Relaxed surfaces of CuRhO2 (R-3m)

Miller indices refer to the conventional cell with roughly a = 3.1 Å, c = 17.1 Å. A slab's termination, or an adsorbate's site, needn't be the most stable one. Unless it was free, the lattice is the bulk crystal's, which may come from another functional.

A (01-12) slab (3 Cu, 6 O and 3 Rh atoms), relaxed in r2SCAN:
12
Lattice="3.0855 0 0 0 5.9476 0 0 0 20.5325" pbc="T T F"
O 0 2.619 7.292
Rh 1.543 1.444 7.747
Cu 0 4.304 7.917
O 0 0.146 8.261
O 1.543 1.783 9.711
Rh 0 0.573 10.266
Cu 1.543 3.547 10.266
O 1.543 5.31 10.822
O 0 1 12.272
Cu 0 2.789 12.616
Rh 1.543 5.649 12.786
O 0 4.474 13.24

A (01-12) slab with CO added as an adsorbate (1 C, 6 Cu, 13 O and 6 Rh atoms), relaxed in r2SCAN with the first 14 atoms held:
26
Lattice="-6.171 0 0 -3.0855 -5.9476 0 0 0 20.5325" pbc="T T F"
O -6.171 -3.328 6.042
O -3.085 -3.328 6.042
Rh -7.714 -4.503 6.497
Rh -4.628 -4.503 6.497
Cu -6.171 -1.644 6.667
Cu -3.085 -1.644 6.667
O -6.171 -5.802 7.011
O -3.085 -5.802 7.011
O -7.714 -4.164 8.461
O -4.628 -4.164 8.461
Rh -6.171 -5.375 9.016
Rh -3.085 -5.375 9.016
Cu -4.628 -2.401 9.016
Cu -1.543 -2.401 9.016
O -1.543 -0.651 9.607
O -4.628 -0.631 9.572
O -6.173 -4.911 11.012
O -3.084 -4.911 11.013
Cu -6.225 -3.111 11.323
Cu -3.031 -3.111 11.322
Rh -4.628 -0.272 11.521
Rh -1.543 -0.189 11.651
O -6.158 -1.446 11.992
O -3.098 -1.446 11.992
C -4.632 -5.636 13.412
O -4.637 -5.349 14.516

A (01-12) slab with H2O added as an adsorbate (6 Cu, 2 H, 13 O and 6 Rh atoms), relaxed in r2SCAN with the first 14 atoms held:
27
Lattice="-6.171 0 0 -3.0855 -5.9476 0 0 0 20.5325" pbc="T T F"
O -6.171 -3.328 6.042
O -3.085 -3.328 6.042
Rh -7.714 -4.503 6.497
Rh -4.628 -4.503 6.497
Cu -6.171 -1.644 6.667
Cu -3.085 -1.644 6.667
O -6.171 -5.802 7.011
O -3.085 -5.802 7.011
O -7.714 -4.164 8.461
O -4.628 -4.164 8.461
Rh -6.171 -5.375 9.016
Rh -3.085 -5.375 9.016
Cu -4.628 -2.401 9.016
Cu -1.543 -2.401 9.016
O -4.629 -0.641 9.579
O -1.543 -0.638 9.575
O -6.174 -4.944 11.022
O -3.075 -4.944 11.022
Cu -6.179 -3.154 11.379
Cu -3.069 -3.155 11.377
Rh -1.538 -0.282 11.539
Rh -4.624 -0.279 11.559
O -6.18 -1.474 12.034
O -3.067 -1.475 12.032
O -4.614 -0.075 13.688
H -5.393 -0.656 13.788
H -3.858 -0.69 13.769

A (01-12) slab with H2O added as an adsorbate (6 Cu, 2 H, 13 O and 6 Rh atoms), relaxed in r2SCAN with the first 14 atoms held:
27
Lattice="-6.171 0 0 -3.0855 -5.9476 0 0 0 20.5325" pbc="T T F"
O -6.171 -3.328 6.042
O -3.085 -3.328 6.042
Rh -7.714 -4.503 6.497
Rh -4.628 -4.503 6.497
Cu -6.171 -1.644 6.667
Cu -3.085 -1.644 6.667
O -6.171 -5.802 7.011
O -3.085 -5.802 7.011
O -7.714 -4.164 8.461
O -4.628 -4.164 8.461
Rh -6.171 -5.375 9.016
Rh -3.085 -5.375 9.016
Cu -4.628 -2.401 9.016
Cu -1.543 -2.401 9.016
O -4.633 -0.647 9.586
O -1.546 -0.635 9.572
O -6.155 -4.933 11.025
O -3.064 -4.933 11.017
Cu -6.132 -3.137 11.346
Cu -3.085 -3.142 11.372
Rh -1.511 -0.288 11.535
Rh -4.607 -0.258 11.558
O -6.156 -1.465 11.999
O -3.059 -1.464 12.04
O -7.502 -5.744 13.636
H -7.028 -4.901 13.676
H -3.739 -0.489 13.759

A (01-12) slab (6 Cu, 12 O and 6 Rh atoms), relaxed in HSE06+D4 with the first 14 atoms held:
24
Lattice="-6.171 0 0 -3.0855 -5.9476 0 0 0 20.5325" pbc="T T F"
O -6.171 -3.328 6.042
O -3.085 -3.328 6.042
Rh -7.714 -4.503 6.497
Rh -4.628 -4.503 6.497
Cu -6.171 -1.644 6.667
Cu -3.085 -1.644 6.667
O -6.171 -5.802 7.011
O -3.085 -5.802 7.011
O -7.714 -4.164 8.461
O -4.628 -4.164 8.461
Rh -6.171 -5.375 9.016
Rh -3.085 -5.375 9.016
Cu -4.628 -2.401 9.016
Cu -1.543 -2.401 9.016
O -4.628 -0.619 9.559
O -1.543 -0.619 9.559
O -6.171 -4.98 11.002
O -3.085 -4.98 11.002
Cu -6.171 -3.189 11.385
Cu -3.085 -3.189 11.385
Rh -4.628 -0.311 11.485
Rh -1.543 -0.311 11.485
O -6.171 -1.468 11.934
O -3.085 -1.468 11.934

A (01-12) slab with CO added as an adsorbate (1 C, 6 Cu, 13 O and 6 Rh atoms), relaxed in HSE06+D4 with the first 14 atoms held:
26
Lattice="-6.171 0 0 -3.0855 -5.9476 0 0 0 20.5325" pbc="T T F"
O -6.171 -3.328 6.042
O -3.085 -3.328 6.042
Rh -7.714 -4.503 6.497
Rh -4.628 -4.503 6.497
Cu -6.171 -1.644 6.667
Cu -3.085 -1.644 6.667
O -6.171 -5.802 7.011
O -3.085 -5.802 7.011
O -7.714 -4.164 8.461
O -4.628 -4.164 8.461
Rh -6.171 -5.375 9.016
Rh -3.085 -5.375 9.016
Cu -4.628 -2.401 9.016
Cu -1.543 -2.401 9.016
O -4.628 -0.613 9.562
O -1.543 -0.631 9.577
O -6.167 -4.943 10.999
O -3.089 -4.943 10.998
Cu -6.199 -3.143 11.358
Cu -3.057 -3.143 11.358
Rh -4.628 -0.278 11.477
Rh -1.543 -0.21 11.589
O -6.157 -1.434 11.936
O -3.099 -1.434 11.936
C -4.63 -5.688 13.368
O -4.632 -5.416 14.466

A (01-12) slab with H2O added as an adsorbate (6 Cu, 2 H, 13 O and 6 Rh atoms), relaxed in HSE06+D4 with the first 14 atoms held:
27
Lattice="-6.171 0 0 -3.0855 -5.9476 0 0 0 20.5325" pbc="T T F"
O -6.171 -3.328 6.042
O -3.085 -3.328 6.042
Rh -7.714 -4.503 6.497
Rh -4.628 -4.503 6.497
Cu -6.171 -1.644 6.667
Cu -3.085 -1.644 6.667
O -6.171 -5.802 7.011
O -3.085 -5.802 7.011
O -7.714 -4.164 8.461
O -4.628 -4.164 8.461
Rh -6.171 -5.375 9.016
Rh -3.085 -5.375 9.016
Cu -4.628 -2.401 9.016
Cu -1.543 -2.401 9.016
O -4.628 -0.622 9.554
O -1.543 -0.621 9.568
O -6.174 -4.978 11.005
O -3.082 -4.978 11.005
Cu -6.177 -3.189 11.41
Cu -3.08 -3.189 11.41
Rh -4.628 -0.291 11.517
Rh -1.543 -0.298 11.491
O -6.186 -1.468 11.987
O -3.07 -1.468 11.987
O -4.627 -0.137 13.618
H -5.395 -0.736 13.675
H -3.86 -0.738 13.672
